Relaxed structures from a DFT study of these cases:
- (cyclopentadienyl)tris(dimethylamido)hafnium adsorbed on a full inhibitor layer of HCOOH (bound by HCOOH → CHO2* + ½ H2; 7.6 per nm²) on bare Ru(0001)
- the reaction HfCp(NMe2)3 → C11H22HfN3* + H* (by C-H scission; HfCp(NMe2)3 = (cyclopentadienyl)tris(dimethylamido)hafnium) at a full inhibitor layer of HCOOH (bound by HCOOH → CHO2* + ½ H2; 7.6 per nm²) on bare Ru(0001)
- the reaction [CHO2]* + HfCp(NMe2)3 → NMe2* + [CHO2]Hf(C5H5)(NMe2)2* (HfCp(NMe2)3 = (cyclopentadienyl)tris(dimethylamido)hafnium) at a full inhibitor layer of HCOOH (bound by HCOOH → CHO2* + ½ H2; 7.6 per nm²) on bare Ru(0001)
- the reaction HfCp(NMe2)3 → Hf(C5H5)(NMe2)2* + NMe2* (HfCp(NMe2)3 = (cyclopentadienyl)tris(dimethylamido)hafnium) at a full inhibitor layer of HCOOH (bound by HCOOH → CHO2* + ½ H2; 7.6 per nm²) on bare Ru(0001)
- (cyclopentadienyl)tris(dimethylamido)hafnium adsorbed on a full inhibitor layer of HCOOH (bound by HCOOH → CHO2* + ½ H2; 7.6 per nm²), less one molecule per cell, on bare Ru(0001)
- the reaction HfCp(NMe2)3 → C11H22HfN3* + H* (by C-H scission; HfCp(NMe2)3 = (cyclopentadienyl)tris(dimethylamido)hafnium) at a full inhibitor layer of HCOOH (bound by HCOOH → CHO2* + ½ H2; 7.6 per nm²), less one molecule per cell, on bare Ru(0001)
- the reaction HfCp(NMe2)3 → Hf(C5H5)(NMe2)2* + NMe2* (HfCp(NMe2)3 = (cyclopentadienyl)tris(dimethylamido)hafnium) at a full inhibitor layer of HCOOH (bound by HCOOH → CHO2* + ½ H2; 7.6 per nm²), less one molecule per cell, on bare Ru(0001)
- the reaction [CHO2]* + HfCp(NMe2)3 → NMe2* + [CHO2]Hf(C5H5)(NMe2)2* (HfCp(NMe2)3 = (cyclopentadienyl)tris(dimethylamido)hafnium) at a full inhibitor layer of HCOOH (bound by HCOOH → CHO2* + ½ H2; 7.6 per nm²), less one molecule per cell, on bare Ru(0001)

They can include metastable forms and reference structures, such as a clean host or a free molecule. Learned potentials proposed many of the starting structures, and made any amorphous part.

A slab (C22H34HfN3O22Ru100), relaxed in r2SCAN+rVV10 with the first 50 atoms held:
182
Lattice="13.485 0 0 -6.7425 11.6784 0 0 0 30" pbc="T T F"
Ru 0 1.557 6
Ru 2.697 1.557 6
Ru 5.394 1.557 6
Ru 8.091 1.557 6
Ru 10.788 1.557 6
Ru -1.349 3.893 6
Ru 1.348 3.893 6
Ru 4.045 3.893 6
Ru 6.742 3.893 6
Ru 9.439 3.893 6
Ru -2.697 6.229 6
Ru 0 6.229 6
Ru 2.697 6.229 6
Ru 5.394 6.229 6
Ru 8.091 6.229 6
Ru -4.046 8.564 6
Ru -1.349 8.564 6
Ru 1.348 8.564 6
Ru 4.045 8.564 6
Ru 6.742 8.564 6
Ru -5.394 10.9 6
Ru -2.697 10.9 6
Ru 0 10.9 6
Ru 2.697 10.9 6
Ru 5.394 10.9 6
Ru 1.348 0.779 8.126
Ru 4.045 0.779 8.126
Ru 6.742 0.779 8.126
Ru 9.439 0.779 8.126
Ru 12.136 0.779 8.126
Ru 0 3.114 8.126
Ru 2.697 3.114 8.126
Ru 5.394 3.114 8.126
Ru 8.091 3.114 8.126
Ru 10.788 3.114 8.126
Ru -1.349 5.45 8.126
Ru 1.348 5.45 8.126
Ru 4.045 5.45 8.126
Ru 6.742 5.45 8.126
Ru 9.439 5.45 8.126
Ru -2.697 7.786 8.126
Ru 0 7.786 8.126
Ru 2.697 7.786 8.126
Ru 5.394 7.786 8.126
Ru 8.091 7.786 8.126
Ru -4.046 10.121 8.126
Ru -1.349 10.121 8.126
Ru 1.348 10.121 8.126
Ru 4.045 10.121 8.126
Ru 6.742 10.121 8.126
Ru 5.401 6.223 10.249
Ru -1.349 8.561 10.245
Ru 1.351 8.566 10.238
Ru 0.006 1.559 10.261
Ru 2.698 1.553 10.252
Ru 5.389 1.558 10.251
Ru 8.084 1.56 10.258
Ru 10.789 1.561 10.257
Ru -1.348 3.89 10.258
Ru 1.346 3.894 10.265
Ru 4.044 3.89 10.251
Ru 6.739 3.891 10.261
Ru 9.438 3.89 10.261
Ru -2.694 6.225 10.257
Ru 0.003 6.228 10.255
Ru 2.703 6.223 10.253
Ru 8.095 6.229 10.259
Ru -4.05 8.566 10.255
Ru 4.044 8.568 10.252
Ru 6.74 8.563 10.257
Ru -5.393 10.897 10.26
Ru -2.7 10.904 10.252
Ru 0.006 10.895 10.25
Ru 2.692 10.908 10.254
Ru 5.394 10.903 10.26
Ru 2.687 7.791 12.246
Ru -1.35 10.125 12.247
Ru 1.355 0.738 12.303
Ru 6.728 0.731 12.294
Ru 4.051 0.764 12.273
Ru 9.458 0.793 12.299
Ru 12.112 0.793 12.299
Ru 0.02 3.115 12.309
Ru 2.684 3.088 12.303
Ru 5.395 3.098 12.297
Ru 8.055 3.106 12.307
Ru 10.784 3.145 12.3
Ru 4.052 5.446 12.288
Ru 9.462 5.432 12.301
Ru -1.306 5.476 12.3
Ru 1.397 5.474 12.296
Ru 6.753 5.473 12.3
Ru -2.715 7.802 12.292
Ru -0.001 7.792 12.286
Ru 5.354 7.801 12.29
Ru 8.072 7.771 12.297
Ru -4.011 10.11 12.299
Ru 1.337 10.12 12.294
Ru 4.035 10.1 12.29
Ru 6.755 10.129 12.298
O 6.723 0.437 14.37
O 1.28 0.509 14.376
O 9.645 0.804 14.369
O 11.897 0.815 14.366
O 2.479 2.985 14.374
O 5.551 3.049 14.353
O 0.225 3.114 14.371
O 7.807 3.057 14.37
O 10.739 3.357 14.36
O 9.598 5.292 14.375
O 3.946 5.505 14.364
O -1.112 5.694 14.363
O 1.707 5.691 14.374
O 6.813 5.672 14.371
O 7.945 7.617 14.365
O -0.086 7.701 14.357
O 5.15 7.95 14.372
O -2.793 7.968 14.375
O 4.011 9.885 14.37
O -3.797 9.975 14.383
O 1.179 10.21 14.368
O 6.86 10.262 14.375
C 10.772 0.807 14.925
C 1.342 3.005 14.926
C 6.675 3.029 14.92
C 10.207 4.342 14.926
C 2.838 5.638 14.929
C -0.601 6.699 14.917
C 7.37 6.651 14.925
C 4.602 8.93 14.932
C -3.303 8.962 14.941
C -6.055 11.23 14.934
C 0.603 11.172 14.93
H -2.03 11.306 15.853
H 10.773 0.805 16.023
H 1.339 2.948 16.024
H 6.667 2.979 16.018
H 10.278 4.37 16.02
H 2.849 5.715 16.025
H -0.603 6.701 16.015
H 7.355 6.666 16.023
H 4.62 8.942 16.031
H -3.301 8.961 16.041
H -6.066 11.24 16.033
H 0.615 11.189 16.027
H 3.985 1.209 16.055
H 3.834 3.277 16.192
C 4.228 0.289 16.584
H 8.635 1.852 16.68
H -3.458 11.474 16.873
H 8.226 4.378 16.977
H 5.554 5.073 17.073
C 3.94 3.57 17.226
H -0.768 10.273 17.574
N 5.086 0.514 17.732
C 4.863 4.527 17.699
C 8.395 1.766 17.751
H 7.966 0.774 17.919
C 8.088 4.11 18.037
N 7.476 2.808 18.19
H 9.341 1.818 18.313
H 2.451 2.312 18.312
C 3.216 3.075 18.34
C -1.292 10.908 18.307
H 9.083 4.133 18.507
H 7.485 4.888 18.505
H -2.185 10.343 18.626
Hf 5.563 2.271 18.694
C 4.721 4.623 19.104
H -0.644 11.03 19.176
C 3.697 3.727 19.502
H 5.293 5.255 19.767
H 3.358 3.564 20.513
H 3.939 0.757 20.586
N 5.876 1.575 20.583
H 7.825 2.252 20.919
C 4.788 0.905 21.262
C 7.009 1.771 21.459
H -1.653 11.589 21.625
H 7.375 0.811 21.856
H 4.428 1.474 22.134
H 6.754 2.397 22.329

A slab (C22H34HfN3O22Ru100), relaxed in r2SCAN+rVV10 with the first 50 atoms held:
182
Lattice="13.485 0 0 -6.7425 11.6784 0 0 0 30" pbc="T T F"
Ru 0 1.557 6
Ru 2.697 1.557 6
Ru 5.394 1.557 6
Ru 8.091 1.557 6
Ru 10.788 1.557 6
Ru -1.349 3.893 6
Ru 1.348 3.893 6
Ru 4.045 3.893 6
Ru 6.742 3.893 6
Ru 9.439 3.893 6
Ru -2.697 6.229 6
Ru 0 6.229 6
Ru 2.697 6.229 6
Ru 5.394 6.229 6
Ru 8.091 6.229 6
Ru -4.046 8.564 6
Ru -1.349 8.564 6
Ru 1.348 8.564 6
Ru 4.045 8.564 6
Ru 6.742 8.564 6
Ru -5.394 10.9 6
Ru -2.697 10.9 6
Ru 0 10.9 6
Ru 2.697 10.9 6
Ru 5.394 10.9 6
Ru 1.348 0.779 8.126
Ru 4.045 0.779 8.126
Ru 6.742 0.779 8.126
Ru 9.439 0.779 8.126
Ru 12.136 0.779 8.126
Ru 0 3.114 8.126
Ru 2.697 3.114 8.126
Ru 5.394 3.114 8.126
Ru 8.091 3.114 8.126
Ru 10.788 3.114 8.126
Ru -1.349 5.45 8.126
Ru 1.348 5.45 8.126
Ru 4.045 5.45 8.126
Ru 6.742 5.45 8.126
Ru 9.439 5.45 8.126
Ru -2.697 7.786 8.126
Ru 0 7.786 8.126
Ru 2.697 7.786 8.126
Ru 5.394 7.786 8.126
Ru 8.091 7.786 8.126
Ru -4.046 10.121 8.126
Ru -1.349 10.121 8.126
Ru 1.348 10.121 8.126
Ru 4.045 10.121 8.126
Ru 6.742 10.121 8.126
Ru 2.691 1.558 10.239
Ru 5.401 6.224 10.249
Ru -1.345 8.554 10.231
Ru 1.351 8.569 10.24
Ru 4.044 8.569 10.25
Ru 0.005 1.558 10.262
Ru 5.387 1.56 10.255
Ru 8.087 1.558 10.263
Ru 10.79 1.563 10.261
Ru -1.345 3.891 10.261
Ru 1.349 3.895 10.261
Ru 4.051 3.888 10.255
Ru 6.742 3.892 10.262
Ru 9.44 3.89 10.263
Ru -2.693 6.222 10.254
Ru 0.003 6.229 10.254
Ru 2.704 6.225 10.251
Ru 8.095 6.23 10.258
Ru -4.05 8.566 10.254
Ru 6.739 8.563 10.255
Ru -5.39 10.899 10.264
Ru -2.7 10.904 10.252
Ru 0.004 10.894 10.253
Ru 2.694 10.91 10.256
Ru 5.395 10.905 10.261
Ru 2.687 7.794 12.244
Ru 1.361 0.74 12.31
Ru 4.058 0.744 12.283
Ru 6.743 0.744 12.311
Ru 9.463 0.795 12.302
Ru 12.118 0.795 12.301
Ru 0.027 3.117 12.307
Ru 2.699 3.084 12.29
Ru 5.401 3.1 12.313
Ru 8.064 3.111 12.305
Ru 10.79 3.148 12.303
Ru 4.055 5.446 12.286
Ru 9.463 5.437 12.299
Ru -1.304 5.478 12.301
Ru 1.396 5.477 12.289
Ru 6.752 5.474 12.295
Ru -2.712 7.8 12.279
Ru 0 7.799 12.284
Ru 5.352 7.802 12.288
Ru 8.069 7.772 12.295
Ru -4.023 10.099 12.315
Ru -1.365 10.135 12.259
Ru 1.338 10.123 12.298
Ru 4.034 10.104 12.29
Ru 6.754 10.13 12.292
H -1.976 11.327 13.483
O 1.261 0.506 14.415
O 6.85 0.505 14.44
O 9.661 0.813 14.38
O 11.912 0.84 14.387
O 2.514 3.008 14.367
O 0.255 3.137 14.387
O 5.593 3.092 14.409
O 7.85 3.094 14.382
O 10.745 3.373 14.379
O 9.59 5.302 14.38
O 3.942 5.513 14.376
O -1.103 5.696 14.382
O 1.698 5.705 14.38
O 6.796 5.668 14.37
O 7.925 7.613 14.375
O -0.095 7.716 14.365
O -2.801 7.909 14.355
O 5.136 7.952 14.379
O 4.01 9.896 14.381
O 1.195 10.21 14.38
O 6.819 10.268 14.373
O -3.87 9.883 14.461
C 10.783 0.823 14.936
C 1.381 3.052 14.919
C 6.733 3.097 14.944
C 10.183 4.346 14.933
C 2.832 5.682 14.922
C 7.348 6.645 14.927
C -0.615 6.718 14.921
C 4.595 8.936 14.935
C -6.137 11.25 14.939
C -3.349 8.854 14.958
C 0.678 11.193 14.96
H 3.993 0.256 15.348
H 4.171 2.067 15.731
H 10.778 0.819 16.037
C 3.83 1.085 16.039
H 1.404 3.039 16.019
H 6.752 3.104 16.045
H 10.21 4.361 16.034
H 2.84 5.836 16.011
H -0.639 6.742 16.023
H 7.325 6.655 16.027
H 4.615 8.946 16.037
H -6.25 11.288 16.034
H -3.347 8.773 16.058
H 0.709 11.17 16.062
H 4.46 4.156 16.516
H -4.084 10.648 16.557
H -0.318 2.044 16.817
H -0.154 4.49 16.871
N 3.23 0.901 17.167
C -3.879 11.186 17.48
C 4.335 4.091 17.592
C 0 2.025 17.868
C 0.095 4.411 17.938
H 0.553 1.086 18.027
H 2.792 5.633 18.025
H -3.052 10.708 18.011
H -4.751 11.16 18.133
H 5.767 2.483 18.166
N 0.823 3.188 18.212
H 0.68 5.282 18.229
C 3.462 4.869 18.383
H -0.892 1.972 18.506
C 5.031 3.216 18.465
H -0.849 4.432 18.499
Hf 2.653 2.474 18.623
C 3.606 4.477 19.735
C 4.59 3.46 19.788
H 4.293 0.537 20.133
N 2.313 1.261 20.212
H 0.322 1.773 20.624
H 3.064 4.881 20.578
H 4.928 2.952 20.679
C 3.392 0.457 20.75
H -3.627 11.072 20.782
H 0.751 0.098 21.031
C 1.115 1.136 21.016
H 3.659 0.758 21.774
H 1.301 1.429 22.059

A slab (C22H34HfN3O22Ru100), relaxed in r2SCAN+rVV10 with the first 50 atoms held:
182
Lattice="13.485 0 0 -6.7425 11.6784 0 0 0 30" pbc="T T F"
Ru 0 1.557 6
Ru 2.697 1.557 6
Ru 5.394 1.557 6
Ru 8.091 1.557 6
Ru 10.788 1.557 6
Ru -1.349 3.893 6
Ru 1.348 3.893 6
Ru 4.045 3.893 6
Ru 6.742 3.893 6
Ru 9.439 3.893 6
Ru -2.697 6.229 6
Ru 0 6.229 6
Ru 2.697 6.229 6
Ru 5.394 6.229 6
Ru 8.091 6.229 6
Ru -4.046 8.564 6
Ru -1.349 8.564 6
Ru 1.348 8.564 6
Ru 4.045 8.564 6
Ru 6.742 8.564 6
Ru -5.394 10.9 6
Ru -2.697 10.9 6
Ru 0 10.9 6
Ru 2.697 10.9 6
Ru 5.394 10.9 6
Ru 1.348 0.779 8.126
Ru 4.045 0.779 8.126
Ru 6.742 0.779 8.126
Ru 9.439 0.779 8.126
Ru 12.136 0.779 8.126
Ru 0 3.114 8.126
Ru 2.697 3.114 8.126
Ru 5.394 3.114 8.126
Ru 8.091 3.114 8.126
Ru 10.788 3.114 8.126
Ru -1.349 5.45 8.126
Ru 1.348 5.45 8.126
Ru 4.045 5.45 8.126
Ru 6.742 5.45 8.126
Ru 9.439 5.45 8.126
Ru -2.697 7.786 8.126
Ru 0 7.786 8.126
Ru 2.697 7.786 8.126
Ru 5.394 7.786 8.126
Ru 8.091 7.786 8.126
Ru -4.046 10.121 8.126
Ru -1.349 10.121 8.126
Ru 1.348 10.121 8.126
Ru 4.045 10.121 8.126
Ru 6.742 10.121 8.126
Ru 2.694 1.562 10.24
Ru 1.349 3.887 10.248
Ru 0 6.235 10.246
Ru -1.346 8.553 10.231
Ru 1.354 8.572 10.248
Ru -2.698 10.905 10.249
Ru 0.004 1.555 10.259
Ru 5.391 1.561 10.256
Ru 8.088 1.56 10.264
Ru 10.792 1.563 10.261
Ru -1.351 3.889 10.254
Ru 4.054 3.887 10.255
Ru 6.741 3.893 10.264
Ru 9.438 3.889 10.265
Ru -2.695 6.223 10.255
Ru 2.706 6.229 10.252
Ru 5.396 6.224 10.257
Ru 8.093 6.231 10.259
Ru -4.047 8.566 10.255
Ru 4.038 8.566 10.258
Ru 6.743 8.566 10.255
Ru -5.387 10.902 10.263
Ru 0.007 10.895 10.254
Ru 2.695 10.907 10.259
Ru 5.397 10.902 10.259
Ru 1.354 5.45 12.236
Ru 4.062 0.749 12.279
Ru 6.75 0.743 12.314
Ru 1.372 0.757 12.307
Ru 9.469 0.795 12.304
Ru 12.123 0.79 12.303
Ru 0.019 3.116 12.29
Ru 2.692 3.115 12.291
Ru 5.399 3.101 12.315
Ru 8.06 3.113 12.31
Ru 10.788 3.148 12.302
Ru 4.04 5.447 12.294
Ru 9.461 5.438 12.298
Ru -1.301 5.473 12.293
Ru 6.75 5.477 12.299
Ru 2.679 7.75 12.293
Ru -2.703 7.798 12.285
Ru 0 7.794 12.284
Ru 5.375 7.817 12.293
Ru 8.078 7.773 12.295
Ru -4.012 10.102 12.312
Ru -1.362 10.138 12.256
Ru 1.341 10.125 12.301
Ru 4.045 10.107 12.291
Ru 6.77 10.142 12.29
H -1.955 11.337 13.475
O 1.351 0.545 14.417
O 6.867 0.502 14.445
O 9.681 0.816 14.379
O 11.935 0.85 14.392
O 5.575 3.092 14.41
O 7.832 3.101 14.394
O 0.203 3.167 14.375
O 2.462 3.223 14.374
O 10.741 3.368 14.381
O 9.602 5.306 14.38
O -1.021 5.64 14.389
O 3.887 5.561 14.384
O 6.799 5.683 14.379
O 2.617 7.428 14.369
O 7.974 7.602 14.372
O -0.069 7.683 14.372
O -2.776 7.907 14.367
O 5.294 8.051 14.383
O 4.109 9.958 14.372
O 1.218 10.21 14.378
O 6.916 10.301 14.366
O -3.835 9.888 14.457
C 10.803 0.83 14.936
C 1.327 3.185 14.917
C 10.181 4.343 14.934
C 3.282 6.517 14.924
C 7.381 6.647 14.929
C -0.564 6.679 14.93
C 4.739 9.035 14.931
C -5.964 11.232 14.938
C 6.712 3.098 14.951
C -3.345 8.849 14.961
C 0.705 11.192 14.961
H 4.341 0.298 15.359
H 3.785 2.068 15.484
C 3.861 1.087 15.939
H 10.792 0.829 16.038
H 1.328 3.185 16.019
H 10.199 4.354 16.035
H 3.334 6.565 16.021
H -0.583 6.696 16.034
H 7.37 6.657 16.03
H 4.791 9.073 16.031
H -5.928 11.167 16.035
H 6.722 3.102 16.053
H -3.396 8.756 16.058
H 0.748 11.173 16.063
H 4.134 4.079 16.294
H -0.314 1.494 16.614
H -0.691 3.947 16.823
H -2.584 10.582 16.954
N 3.393 0.861 17.115
H 1.951 5.294 17.239
C 3.858 4.161 17.341
C -3.207 11.171 17.626
C -0.035 1.485 17.676
H -4.19 10.699 17.706
H 0.718 0.685 17.81
C 2.715 4.824 17.839
C -0.456 3.838 17.892
N 0.497 2.771 18.112
H 12.582 1.182 18.277
H -0.063 4.782 18.268
H 5.497 3.092 18.409
H -1.397 3.627 18.417
Hf 2.432 2.401 18.455
C 4.574 3.652 18.457
H -2.763 11.189 18.621
C 2.714 4.722 19.252
C 3.875 4.007 19.637
H 1.96 5.112 19.919
N 2.385 1.272 20.143
H 4.489 1.18 20.279
H 0.302 1.2 20.398
H 4.164 3.766 20.649
C 1.213 0.9 20.913
C 3.597 0.908 20.85
H -3.102 11.503 21.032
H -5.565 11.492 21.079
H 3.663 1.405 21.83
H 1.216 1.38 21.903

A slab (C11H11O22Ru100), relaxed in r2SCAN+rVV10 with the first 50 atoms held:
144
Lattice="13.485 0 0 -6.7425 11.6784 0 0 0 25" pbc="T T F"
Ru 0 1.557 6
Ru 2.697 1.557 6
Ru 5.394 1.557 6
Ru 8.091 1.557 6
Ru 10.788 1.557 6
Ru -1.349 3.893 6
Ru 1.348 3.893 6
Ru 4.045 3.893 6
Ru 6.742 3.893 6
Ru 9.439 3.893 6
Ru -2.697 6.229 6
Ru 0 6.229 6
Ru 2.697 6.229 6
Ru 5.394 6.229 6
Ru 8.091 6.229 6
Ru -4.046 8.564 6
Ru -1.349 8.564 6
Ru 1.348 8.564 6
Ru 4.045 8.564 6
Ru 6.742 8.564 6
Ru -5.394 10.9 6
Ru -2.697 10.9 6
Ru 0 10.9 6
Ru 2.697 10.9 6
Ru 5.394 10.9 6
Ru 1.348 0.779 8.126
Ru 4.045 0.779 8.126
Ru 6.742 0.779 8.126
Ru 9.439 0.779 8.126
Ru 12.136 0.779 8.126
Ru 0 3.114 8.126
Ru 2.697 3.114 8.126
Ru 5.394 3.114 8.126
Ru 8.091 3.114 8.126
Ru 10.788 3.114 8.126
Ru -1.349 5.45 8.126
Ru 1.348 5.45 8.126
Ru 4.045 5.45 8.126
Ru 6.742 5.45 8.126
Ru 9.439 5.45 8.126
Ru -2.697 7.786 8.126
Ru 0 7.786 8.126
Ru 2.697 7.786 8.126
Ru 5.394 7.786 8.126
Ru 8.091 7.786 8.126
Ru -4.046 10.121 8.126
Ru -1.349 10.121 8.126
Ru 1.348 10.121 8.126
Ru 4.045 10.121 8.126
Ru 6.742 10.121 8.126
Ru 2.701 1.557 10.249
Ru 4.049 3.888 10.247
Ru -0.002 6.232 10.247
Ru -1.351 8.561 10.243
Ru 1.355 8.568 10.247
Ru -2.699 10.906 10.248
Ru 0.005 1.558 10.26
Ru 5.393 1.56 10.253
Ru 8.085 1.561 10.26
Ru 10.789 1.562 10.258
Ru -1.351 3.887 10.255
Ru 1.346 3.885 10.255
Ru 6.74 3.892 10.263
Ru 9.437 3.89 10.263
Ru -2.695 6.226 10.257
Ru 2.704 6.229 10.254
Ru 5.396 6.224 10.255
Ru 8.092 6.232 10.259
Ru -4.049 8.567 10.256
Ru 4.036 8.564 10.26
Ru 6.743 8.566 10.258
Ru -5.391 10.899 10.259
Ru 0.009 10.896 10.253
Ru 2.694 10.905 10.257
Ru 5.396 10.901 10.261
Ru 1.353 5.447 12.239
Ru -1.349 10.129 12.244
Ru 6.73 0.729 12.3
Ru 1.362 0.754 12.298
Ru 4.054 0.768 12.27
Ru 9.459 0.792 12.3
Ru 12.111 0.793 12.299
Ru 0.021 3.117 12.305
Ru 2.687 3.112 12.3
Ru 5.398 3.101 12.302
Ru 8.056 3.106 12.311
Ru 10.783 3.145 12.301
Ru 4.04 5.443 12.291
Ru 9.46 5.437 12.298
Ru -1.307 5.472 12.292
Ru 6.753 5.479 12.3
Ru 2.68 7.743 12.302
Ru -2.709 7.803 12.293
Ru -0.001 7.786 12.284
Ru 5.373 7.814 12.296
Ru 8.079 7.775 12.299
Ru -4.003 10.116 12.298
Ru 1.339 10.122 12.297
Ru 4.042 10.102 12.293
Ru 6.77 10.141 12.3
O 6.678 0.404 14.384
O 1.311 0.568 14.37
O 9.648 0.803 14.368
O 11.9 0.841 14.366
O 2.499 3.125 14.368
O 5.555 3.066 14.357
O 7.81 3.061 14.383
O 0.244 3.187 14.375
O 10.726 3.359 14.364
O 9.6 5.301 14.371
O 3.887 5.518 14.361
O -1.057 5.649 14.37
O 6.818 5.691 14.367
O 2.599 7.368 14.376
O 7.987 7.614 14.366
O -0.074 7.673 14.36
O -2.765 7.984 14.379
O 5.283 8.036 14.376
O 4.091 9.938 14.365
O -3.735 10.01 14.388
O 1.182 10.206 14.367
O 6.915 10.308 14.378
C 10.774 0.822 14.924
C 1.372 3.118 14.926
C 6.675 3.054 14.926
C 10.175 4.334 14.927
C 3.228 6.422 14.922
C -0.585 6.676 14.922
C 7.396 6.656 14.923
C -3.25 8.991 14.944
C 4.721 9.014 14.929
C 0.575 11.144 14.933
C -6.01 11.285 14.933
H 10.775 0.824 16.022
H 6.659 3.035 16.023
H 1.375 3.068 16.024
H 10.2 4.342 16.024
H 3.186 6.383 16.021
H -0.606 6.691 16.021
H 7.384 6.664 16.021
H -3.234 8.996 16.043
H 4.766 9.049 16.026
H 0.578 11.137 16.032
H -6.02 11.297 16.031

A slab (C11H11O22Ru100), relaxed in r2SCAN+rVV10 with the first 50 atoms held:
144
Lattice="13.485 0 0 -6.7425 11.6784 0 0 0 25" pbc="T T F"
Ru 0 1.557 6
Ru 2.697 1.557 6
Ru 5.394 1.557 6
Ru 8.091 1.557 6
Ru 10.788 1.557 6
Ru -1.349 3.893 6
Ru 1.348 3.893 6
Ru 4.045 3.893 6
Ru 6.742 3.893 6
Ru 9.439 3.893 6
Ru -2.697 6.229 6
Ru 0 6.229 6
Ru 2.697 6.229 6
Ru 5.394 6.229 6
Ru 8.091 6.229 6
Ru -4.046 8.564 6
Ru -1.349 8.564 6
Ru 1.348 8.564 6
Ru 4.045 8.564 6
Ru 6.742 8.564 6
Ru -5.394 10.9 6
Ru -2.697 10.9 6
Ru 0 10.9 6
Ru 2.697 10.9 6
Ru 5.394 10.9 6
Ru 1.348 0.779 8.126
Ru 4.045 0.779 8.126
Ru 6.742 0.779 8.126
Ru 9.439 0.779 8.126
Ru 12.136 0.779 8.126
Ru 0 3.114 8.126
Ru 2.697 3.114 8.126
Ru 5.394 3.114 8.126
Ru 8.091 3.114 8.126
Ru 10.788 3.114 8.126
Ru -1.349 5.45 8.126
Ru 1.348 5.45 8.126
Ru 4.045 5.45 8.126
Ru 6.742 5.45 8.126
Ru 9.439 5.45 8.126
Ru -2.697 7.786 8.126
Ru 0 7.786 8.126
Ru 2.697 7.786 8.126
Ru 5.394 7.786 8.126
Ru 8.091 7.786 8.126
Ru -4.046 10.121 8.126
Ru -1.349 10.121 8.126
Ru 1.348 10.121 8.126
Ru 4.045 10.121 8.126
Ru 6.742 10.121 8.126
Ru 8.093 1.561 10.248
Ru 4.051 3.889 10.248
Ru 6.745 3.892 10.247
Ru -0.001 6.227 10.245
Ru 1.357 8.574 10.248
Ru 0.004 10.897 10.241
Ru 0.004 1.557 10.261
Ru 2.701 1.556 10.252
Ru 5.383 1.558 10.254
Ru 10.787 1.56 10.256
Ru -1.352 3.884 10.254
Ru 1.351 3.881 10.256
Ru 9.434 3.892 10.263
Ru -2.693 6.228 10.257
Ru 2.703 6.227 10.254
Ru 5.396 6.224 10.254
Ru 8.092 6.231 10.258
Ru -4.047 8.566 10.261
Ru -1.354 8.568 10.252
Ru 4.039 8.561 10.262
Ru 6.744 8.564 10.259
Ru -5.389 10.898 10.261
Ru -2.696 10.9 10.256
Ru 2.698 10.901 10.257
Ru 5.396 10.897 10.263
Ru 1.354 5.441 12.243
Ru 1.36 0.751 12.299
Ru 4.059 0.788 12.28
Ru 6.723 0.795 12.272
Ru 9.455 0.778 12.293
Ru 12.106 0.786 12.302
Ru 0.021 3.113 12.304
Ru 2.7 3.101 12.312
Ru 5.38 3.11 12.267
Ru 8.044 3.097 12.313
Ru 10.778 3.14 12.301
Ru 4.039 5.44 12.291
Ru 9.461 5.438 12.299
Ru -1.311 5.463 12.292
Ru 6.745 5.462 12.301
Ru 2.68 7.745 12.304
Ru -2.707 7.805 12.3
Ru 0.003 7.764 12.27
Ru 5.375 7.81 12.298
Ru 8.077 7.765 12.304
Ru -3.997 10.109 12.302
Ru 1.317 10.133 12.289
Ru 4.033 10.093 12.298
Ru 6.773 10.137 12.303
Ru -1.283 10.156 12.305
O 0.068 10.353 14
H 6.695 1.277 14.207
O 9.629 0.733 14.345
O -0.031 7.595 14.336
O 1.305 0.561 14.364
O 11.877 0.824 14.368
O 7.827 2.987 14.363
O 2.496 3.118 14.381
O 0.242 3.181 14.372
O 10.7 3.331 14.358
O 9.58 5.275 14.359
O 3.889 5.505 14.36
O -1.104 5.625 14.367
O 6.803 5.642 14.353
O 2.615 7.363 14.382
O 7.975 7.566 14.362
O -2.76 7.98 14.367
O 5.29 8.03 14.374
O 4.064 9.91 14.373
O -3.79 9.973 14.37
O 6.903 10.306 14.375
C 10.746 0.785 14.919
C 7.294 1.975 14.941
C 1.365 3.108 14.933
C 10.13 4.297 14.923
C 3.238 6.411 14.929
C -0.603 6.641 14.916
C 7.383 6.603 14.916
C -3.27 8.977 14.938
C 4.717 8.997 14.934
C -6.01 11.276 14.932
C 0.082 10.131 15.312
H 1.111 10.093 15.704
H 10.728 0.795 16.015
H 1.361 3.053 16.03
H 10.115 4.287 16.019
H 3.199 6.369 16.026
H 7.374 6.602 16.012
H -0.649 6.689 16.011
H -3.261 8.981 16.031
H 4.768 9.031 16.03
O -0.909 10.017 15.984
H -6.005 11.283 16.029
O 7.283 1.672 16.103
